Relaxed structures: amorphous B50Si50 oxynitride with 30% N

A learned potential made each cell by melting and quenching, and DFT then relaxed it at 0 K.

A cell of the glass, with its volume free (B20N18O43Si20), relaxed in r2SCAN+rVV10:
101
Lattice="10.6166 0 0 0 10.6166 0 0 0 10.6166" pbc="T T T"
Si 9.038 0.455 0.134
N 8.352 2.053 0.343
Si 6.746 5.712 0.267
B 4.92 0.105 0.386
B 0.277 7.644 0.466
O 7.044 7.276 0.597
O 4.118 1.146 0.657
O 5.176 5.594 0.726
Si 3.672 6.251 0.803
O 0.748 8.891 0.811
N 4.557 9.365 0.793
Si 8.228 8.341 0.904
O 2.54 5.107 0.968
N 9.591 7.237 1.014
N 7.913 4.807 1.178
Si 2.346 3.541 1.331
O 9.956 0.011 1.452
Si 7.821 3.112 1.569
B 0.265 9.674 1.84
O 6.276 2.81 1.937
O 0.938 3.041 1.916
Si 9.032 5.889 2.013
O 3.381 7.226 2.086
O 3.543 3.103 2.345
Si 4.195 8.617 2.291
O 7.872 8.959 2.4
O 8.922 2.837 2.74
O 10.263 5.053 2.67
O 5.552 8.019 2.934
Si 5.039 3.091 2.953
Si 10.41 3.43 2.997
O 0.723 9.393 3.103
O 3.395 9.664 3.227
N 8.133 6.562 3.362
Si 7.082 7.921 3.392
O 5.223 4.585 3.562
O 5.158 1.88 4.019
Si 2.014 9.68 4.086
O 1.638 0.588 4.513
N 0.353 2.842 4.533
B 1.413 1.861 4.965
Si 8.422 6.005 4.958
N 7.181 0.256 5.096
Si 5.25 5.121 5.091
N 6.836 8.274 5.107
Si 6.259 1.606 5.192
O 7.348 2.796 5.178
N 9.124 4.453 5.157
O 4.349 6.494 5.157
O 2.338 8.51 5.249
B 7.001 9.627 5.181
B 7.735 4.046 5.338
B 10.161 3.5 5.534
N 6.932 5.257 5.5
O 9.152 7.146 5.848
O 2.243 2.255 5.97
O 4.577 3.95 5.982
Si 3.456 7.575 6.074
B 5.976 7.872 6.24
O 5.483 1.747 6.6
N 4.713 8.557 6.73
B 4.971 2.972 6.934
O 10.301 3.181 6.877
O 2.744 6.588 7.182
N 6.294 7.139 7.437
Si 9.634 7.135 7.39
Si 2.25 2.747 7.488
O 0.286 8.05 7.538
O 9.998 5.633 7.729
N 1.795 4.373 7.754
O 0.524 10.319 7.786
O 3.834 2.764 7.937
B 2.834 5.388 7.874
O 5.759 3.79 8.01
Si 0.136 4.293 8.017
B 5.436 8.17 7.977
B 0.952 9.084 8.091
O 1.4 1.76 8.416
B 7.29 6.65 8.356
O 8.431 7.427 8.446
B 0.399 0.841 8.52
O 7.945 3.203 8.543
B 6.975 4.141 8.577
O 3.885 5.088 8.712
B 4.492 3.825 8.861
O 2.03 8.868 8.906
N 7.063 5.468 9.203
N 9.841 1.064 9.322
N 5.627 8.762 9.289
Si 9.117 2.617 9.54
O 10.282 3.752 9.479
B 2.214 7.77 9.724
B 6.635 9.742 9.874
O 4.822 3.163 10.07
N 3.533 7.428 10.136
O 6.014 0.306 10.2
O 1.078 7.024 10.152
B 4.564 8.511 10.233
N 8.027 9.646 10.403
B 3.898 2.314 10.603
O 2.58 2.713 10.58

A cell of the glass, with its volume free (B20N18O43Si20), relaxed in r2SCAN+rVV10:
101
Lattice="10.9996 0 0 0 10.9996 0 0 0 10.9996" pbc="T T T"
Si 1.867 2.198 0.043
B 2.81 4.923 0.02
O 9.097 1.083 0.186
O 2.678 3.578 0.199
O 6.792 10.988 0.182
O 4.016 5.53 0.295
O 0.322 2.376 0.391
Si 0.404 6.085 0.685
N 4.637 9.829 0.726
O 7.08 2.649 0.781
Si 4.041 0.483 0.956
O 2.508 1.026 1.007
Si 10.127 1.734 1.254
O 10.969 4.745 1.547
B 4.295 5.482 1.622
O 5.497 5.769 2.14
O 9.305 2.777 2.181
B 4.766 9.907 2.224
O 10.772 0.659 2.263
Si 7.693 2.956 2.277
N 0.654 6.917 2.256
O 9.947 8.998 2.264
O 3.272 4.987 2.447
N 4.795 0.333 2.511
O 4.685 2.794 2.757
B 8.768 9.022 2.786
O 1.389 9.691 2.792
N 7.364 4.442 2.992
Si 10.869 5.524 2.983
Si 0.372 8.416 2.961
O 7.088 1.741 3.178
O 4.461 8.975 3.156
Si 0.868 0.158 3.321
B 6.077 5.271 3.343
O 9.353 6.01 3.35
Si 5.5 1.547 3.444
B 8.098 5.564 3.37
N 7.614 9.035 3.362
O 2.065 1.277 3.535
Si 3.913 3.986 3.543
O 7.032 6.422 3.858
O 0.386 4.682 4.237
B 1.837 2.391 4.304
N 5.135 4.782 4.407
O 2.764 3.365 4.48
Si 7.15 7.956 4.532
O 0.057 8.288 4.56
Si 4.108 8.781 4.748
N 0.273 10.943 4.937
N 3.103 7.461 4.96
O 5.441 1.521 5.074
N 0.605 2.441 5.083
B 0.03 3.746 5.2
N 5.725 8.415 5.378
O 3.486 10.109 5.557
B 0.7 1.096 5.7
B 3.564 6.536 5.725
O 8.195 7.543 5.703
Si 0.084 9.42 5.744
B 5.019 4.596 5.836
B 5.978 2.138 6.175
O 10.191 4.138 6.225
N 4.132 5.558 6.532
N 5.467 3.46 6.609
O 9.709 9.389 6.595
N 1.593 0.915 6.848
B 5.804 8.559 6.768
O 1.335 9.258 6.784
O 6.906 1.446 6.943
Si 2.504 10.39 6.872
Si 8.688 8.215 7.09
O 7.028 8.939 7.435
O 4.687 8.564 7.539
B 4.695 3.229 7.806
O 1.299 3.693 7.777
Si 10.626 3.846 7.77
B 3.689 5.371 7.909
O 4.461 1.907 8.075
Si 1.163 2.047 8.08
B 7.334 1.161 8.212
O 10.5 2.224 8.166
N 8.945 7.411 8.441
N 3.462 10.453 8.36
O 4.076 4.207 8.529
O 2.915 6.287 8.517
B 4.553 9.537 8.519
B 6.89 9.861 8.542
O 7.792 10.854 8.474
O 0.655 6.836 8.652
O 9.976 4.87 8.798
Si 3.615 1.013 9.12
Si 10.1 6.51 9.132
O 7.278 1.963 9.307
B 1.75 6.312 9.259
N 2.054 1.615 9.445
N 5.718 9.769 9.376
O 4.477 1.15 10.503
N 1.695 5.771 10.605
Si 7.54 1.401 10.842
O 10.186 6.65 10.783
B 5.73 10.189 10.79

A cell of the glass, with its volume free (B20N18O41Si19), relaxed in r2SCAN+rVV10:
98
Lattice="11.0566 0 0 0 11.0566 0 0 0 11.0566" pbc="T T T"
B 6.287 7.713 0.502
N 1.787 4.211 0.563
O 6.041 9.056 0.584
O 7.326 4.838 0.733
Si 0.989 5.735 0.774
B 3.721 0.655 0.994
Si 1.636 2.526 0.95
O 10.477 5.798 1.357
Si 2.415 8.336 1.485
O 7.186 0.165 1.58
O 1.636 9.781 1.589
N 2.95 1.685 1.663
O 0.224 2.371 1.7
O 6.258 6.965 1.676
O 10.357 8.655 1.658
O 4.634 11.046 1.749
Si 5.977 10.142 1.795
O 10.44 0.189 1.907
B 10.215 1.533 1.854
N 1.415 7.012 1.945
O 8.968 2.059 1.969
Si 6.797 5.478 2.117
Si 10.738 7.158 2.266
Si 0.166 9.903 2.277
O 6.352 2.533 2.41
O 3.734 8.435 2.399
Si 7.546 1.457 2.48
O 5.558 4.675 2.818
B 3.413 1.714 3.014
B 5.397 3.33 3.001
O 8.053 5.613 3.135
N 6.229 9.418 3.308
N 4.24 2.726 3.681
B 8.447 6.794 3.728
N 9.841 7.257 3.749
B 3.863 8.186 3.738
B 6.079 8 3.759
B 7.556 9.164 3.824
O 3.03 0.788 3.989
N 0.327 9.624 3.988
O 7.702 1.119 4.066
O 4.938 7.395 4.106
N 7.455 7.732 4.132
N 8.694 9.938 4.12
Si 9.938 8.824 4.548
B 8.431 0.177 4.727
N 2.982 8.649 4.735
Si 3.714 1.861 5.073
Si 1.602 9.571 5.147
B 2.609 7.738 5.827
O 2.378 2.294 5.945
O 8.823 0.41 6.012
O 4.849 1.371 6.075
O 9.82 8.626 6.141
O 3.397 6.727 6.252
N 1.324 8.204 6.271
N 1.716 10.885 6.252
B 1.586 1.285 6.41
O 8.3 2.571 6.91
B 8.352 1.212 7.035
O 8.755 4.889 7.178
Si 10.975 8.225 7.203
B 5.258 1.35 7.384
N 0.625 1.404 7.513
B 9.03 3.578 7.523
O 4.632 5.069 7.748
Si 4.083 6.598 7.707
O 5.62 0.133 7.892
O 7.852 7.24 7.902
Si 1.031 10.797 7.861
O 10.484 6.875 7.954
O 5.266 7.673 7.962
B 10.947 2.406 8.07
O 5.281 2.486 8.115
O 7.917 0.545 8.157
Si 9.029 6.152 8.164
O 0.067 9.544 8.192
B 6.847 10.748 8.322
N 10.08 3.275 8.432
Si 5.13 3.939 8.787
O 1.791 4.534 8.82
N 2.809 6.869 8.799
Si 6.658 7.928 8.765
O 6.976 9.51 8.87
B 1.809 5.864 9.149
O 2.088 10.92 9.073
O 6.544 4.417 9.379
O 8.837 5.657 9.706
B 2.49 0.765 10.011
O 4.016 3.772 9.963
Si 2.394 3.665 10.061
B 2.397 7.365 10.102
N 1.845 2.05 10.316
Si 7.341 5.483 10.312
N 1.231 6.493 10.321
N 6.62 7.086 10.299
O 3.56 0.331 10.742
O 2.98 8.177 11.008

A cell of the glass, with its volume free (B20N18O43Si20), relaxed in r2SCAN+rVV10:
101
Lattice="10.735 0 0 0 10.735 0 0 0 10.735" pbc="T T T"
B 10.648 3.794 0.045
N 9.364 0.065 0.056
Si 6.048 0.509 0.173
O 9.871 2.715 0.343
O 9.024 6.085 0.433
Si 8.325 9.408 0.437
Si 8.802 1.583 0.621
O 1.11 4.075 0.641
N 5.497 4.918 0.799
O 3.734 6.904 0.767
O 4.875 1.186 1.021
N 6.933 10.155 1.055
B 8.563 6.912 1.428
O 8.898 8.264 1.439
Si 4.397 5.751 1.758
Si 1.684 4.709 2.017
O 8.211 1.759 2.085
O 3.276 4.603 2.136
B 4.392 0.706 2.244
O 1.443 6.309 2.181
O 7.773 6.338 2.39
O 3.18 1.272 2.618
B 6.5 9.873 2.563
O 6.411 8.472 2.707
N 5.143 10.475 2.973
O 10.006 0.321 3.227
O 0.858 3.948 3.167
N 5.003 6.386 3.285
B 1.377 7.135 3.267
Si 6.633 7.056 3.34
Si 8.497 0.84 3.403
O 7.504 10.359 3.504
O 0.083 7.358 3.669
N 2.479 7.803 3.984
B 0.316 0.192 4.078
Si 2.717 1.163 4.183
B 0.381 4.448 4.338
B 10.498 8.482 4.371
B 2.117 9.214 4.371
N 0.709 9.573 4.375
Si 4.008 7.122 4.541
N 1.069 1.371 4.553
Si 4.722 10.039 4.597
N 3.043 10.271 4.604
O 8.492 1.803 4.682
O 6.265 2.64 4.683
O 9.839 4.17 4.653
O 7.195 7.002 4.884
O 3.661 2.25 4.977
B 7.585 2.701 5.075
O 1.211 5.216 5.113
O 9.361 8.478 5.099
N 4.829 8.467 5.336
O 5.396 0.395 5.636
Si 5.116 1.993 5.637
B 9.012 4.62 5.639
Si 8.477 7.321 5.823
N 3.644 6.03 5.905
B 0.979 1.601 5.974
N 7.939 3.74 6.015
O 9.181 5.887 6.132
Si 1.964 5.882 6.356
O 10.57 2.14 6.542
O 2.024 1.237 6.784
B 4.721 8.561 6.795
O 1.314 7.293 6.99
N 5.394 2.764 7.181
Si 6.794 3.855 7.245
O 6.22 5.357 7.213
Si 4.731 5.988 7.259
O 8.29 7.962 7.307
O 4.257 9.663 7.457
O 5.023 7.52 7.636
B 10.268 1.737 7.803
N 1.655 5.07 7.885
O 9.078 1.135 8.191
B 2.826 4.359 8.333
Si 2.154 1.515 8.393
B 4.603 2.904 8.41
O 3.998 5.147 8.45
N 3.111 2.961 8.505
Si 1.121 6.631 8.522
O 10.244 9.501 8.534
Si 9.207 8.222 8.614
O 7.581 3.44 8.664
N 0.513 1.429 8.866
Si 4.134 9.986 9.036
N 10.219 6.9 9.073
Si 10.046 0.22 9.223
O 2.952 0.345 9.158
O 5.527 0.01 9.469
B 6.821 2.797 9.551
N 5.394 3.068 9.641
O 2.139 7.121 9.697
O 10.224 4.642 9.805
O 8.121 8.623 9.756
B 9.782 5.919 10.042
O 3.84 8.757 10.035
B 3.249 7.564 10.412
O 7.277 1.804 10.464
B 5.278 4.019 10.656

A cell of the glass, with its volume free (B19N19O42Si21), relaxed in r2SCAN+rVV10:
101
Lattice="11.021 0 0 0 11.021 0 0 0 11.021" pbc="T T T"
O 4.188 7.825 0.047
O 8.235 6.82 0.086
Si 9.464 7.837 0.091
O 4.624 2.504 0.204
Si 9.224 10.739 0.227
Si 1.338 10.807 0.631
N 2.426 0.935 0.65
O 3.279 5.633 0.884
B 5.665 2.319 1.058
O 0.019 3.008 1.157
B 10.86 4.417 1.192
O 6.243 1.085 1.275
Si 6.565 5.132 1.33
Si 4.21 6.94 1.388
O 1.42 9.444 1.438
O 10.04 8.143 1.561
N 6.161 3.487 1.672
N 8.849 0.007 1.857
O 5.609 6.308 1.939
N 7.95 4.748 2.338
Si 7.36 0.729 2.431
B 7.364 3.417 2.45
N 10.724 5.191 2.373
Si 0.291 8.712 2.401
O 3.785 7.993 2.552
B 0.429 6.289 2.722
N 7.918 2.252 3.022
B 9.803 11.014 3.001
N 1.018 7.376 3.087
O 10.709 9.999 3.23
Si 9.284 4.955 3.348
N 6.72 10.76 3.582
B 9.154 2.271 3.751
O 9.84 1.065 3.878
Si 3.769 8.213 4.148
O 9.219 6.347 4.152
B 5.89 10.024 4.193
N 9.62 3.54 4.292
O 2.415 8.953 4.679
O 4.038 6.783 4.796
N 4.995 9.249 4.879
O 2.521 4.682 5.143
O 5.266 4.489 5.244
Si 3.941 5.4 5.563
Si 9.637 6.656 5.684
O 10.771 7.82 5.747
Si 10.335 3.676 5.872
O 9.591 9.871 5.908
B 2.245 9.246 6.009
B 10.789 9.168 5.956
N 0.849 3.028 6.105
B 2.021 3.896 6.141
O 10.33 5.29 6.224
O 7.23 3.662 6.254
B 5.869 3.876 6.334
O 8.255 7.078 6.383
N 0.98 9.838 6.411
Si 4.87 9.264 6.63
O 3.279 8.935 6.882
O 9.365 2.975 6.98
B 1.707 2.355 7.13
B 8.04 3.171 7.238
O 3.894 5.547 7.16
O 5.993 8.256 7.217
B 0.767 11.013 7.239
O 5.022 10.726 7.338
O 1.695 1.005 7.379
N 2.651 3.462 7.392
O 5.179 3.532 7.448
Si 9.086 10.369 7.364
O 7.944 0.491 7.458
Si 7.508 7.771 7.641
B 3.947 4.224 7.792
N 10.544 0.065 8.007
O 8.415 9.06 8.051
O 7.587 2.817 8.492
O 7.517 6.633 8.776
Si 4.857 0.041 8.924
Si 7.598 1.249 8.882
O 3.655 1.109 9.246
O 0.196 2.322 9.448
N 4.186 4.69 9.367
O 6.195 0.754 9.453
Si 10.436 0.889 9.479
O 4.635 9.686 9.742
O 1.764 6.031 9.752
B 5.383 4.972 9.898
N 8.806 0.896 10.03
B 7.128 6.81 10.146
O 10.759 7.256 10.247
O 6.36 8.064 10.199
B 0.471 6.115 10.264
B 5.109 8.526 10.322
Si 2.911 5.08 10.407
O 2.305 3.408 10.551
N 6.385 5.451 10.63
O 8.903 9.277 10.639
Si 3.307 1.831 10.655
Si 0.619 3.261 10.659
N 0.036 4.861 10.855
N 10.918 11.015 10.881

A cell of the glass, with its volume free (B20N18O43Si20), relaxed in r2SCAN+rVV10:
101
Lattice="11.1684 0 0 0 11.1684 0 0 0 11.1684" pbc="T T T"
N 1.337 3.889 0.002
B 2.782 0.481 0.195
O 2.643 1.815 0.464
O 5.395 2.912 0.623
N 10.029 3.295 0.713
Si 8.305 3.556 0.786
O 4.026 5.082 0.852
B 3.246 6.137 1.118
O 3.4 10.774 1.063
Si 6.183 1.579 1.151
B 1.266 4.567 1.296
O 3.784 7.416 1.256
N 1.849 5.942 1.453
N 7.573 2.224 1.855
B 10.654 3.083 1.976
B 1.025 6.955 1.981
B 4.362 10.776 2.043
O 5.289 0.603 2.141
O 8.277 4.53 2.245
O 10.917 6.78 2.305
O 1.561 8.304 2.311
N 0.626 3.894 2.399
Si 3.359 8.238 2.567
O 8.448 6.923 2.697
O 10.131 2.16 2.815
B 0.714 9.334 3
N 4.269 9.614 2.968
Si 8.58 1.713 3.088
B 8.342 5.541 3.088
N 10.464 9.276 3.099
Si 9.823 7.647 3.178
O 8.531 0.085 3.271
O 1.494 10.271 3.551
O 3.324 7.23 3.84
Si 0.883 4.011 4.093
Si 9.615 10.438 4.158
O 2.395 4.689 4.252
N 8.569 5.215 4.526
B 4.383 9.602 4.462
O 8.345 2.35 4.557
O 10.585 0.443 4.746
O 0.753 2.522 4.762
N 9.958 7.285 4.842
B 2.127 10.575 4.756
B 9.854 5.823 4.853
Si 3.057 6.015 4.879
B 0.537 1.192 4.996
N 11.032 5.003 4.997
O 5.453 9.248 5.215
O 3.228 9.861 5.155
Si 8.392 3.729 5.385
N 8.816 9.493 5.359
N 1.67 0.461 5.543
O 4.441 5.616 5.589
B 9.256 8.123 5.786
O 2.093 6.653 6.075
N 6.934 3.522 6.316
N 6.721 0.462 6.388
B 10.869 4.512 6.427
O 3.791 1.119 6.493
N 9.643 3.831 6.632
B 5.091 6.299 6.574
Si 7.853 10.32 6.593
B 2.463 0.865 6.692
B 1.367 5.816 6.77
Si 5.41 8.957 6.878
O 4.654 7.539 7.008
O 9.048 7.569 7.052
Si 5.129 0.538 7.202
Si 7.031 2.003 7.18
O 6.184 5.79 7.152
B 6.887 4.618 7.279
N 0.701 4.885 7.379
N 7.003 9.041 7.423
O 9.057 10.824 7.55
O 4.665 10.202 7.639
O 1.865 0.964 7.911
O 8.414 2.029 8.02
O 5.678 1.781 8.139
Si 9.064 3.525 8.226
Si 8.095 8.056 8.324
N 7.721 4.551 8.425
Si 9.499 10.495 9.065
O 11.12 10.569 9.084
Si 1.089 0.528 9.259
O 10.202 3.836 9.301
O 7.415 6.991 9.335
O 9.021 8.964 9.318
Si 7.196 5.427 9.768
O 0.406 1.81 9.929
O 5.612 5.037 9.976
O 8.84 0.333 10.128
O 3.498 3.411 10.104
O 2.209 11.082 10.269
B 7.837 1.181 10.539
Si 11.039 3.227 10.54
O 7.977 2.54 10.557
B 2.476 3.004 10.927
Si 4.725 4.092 10.925
O 6.663 0.635 11.059
O 7.933 4.959 11.1
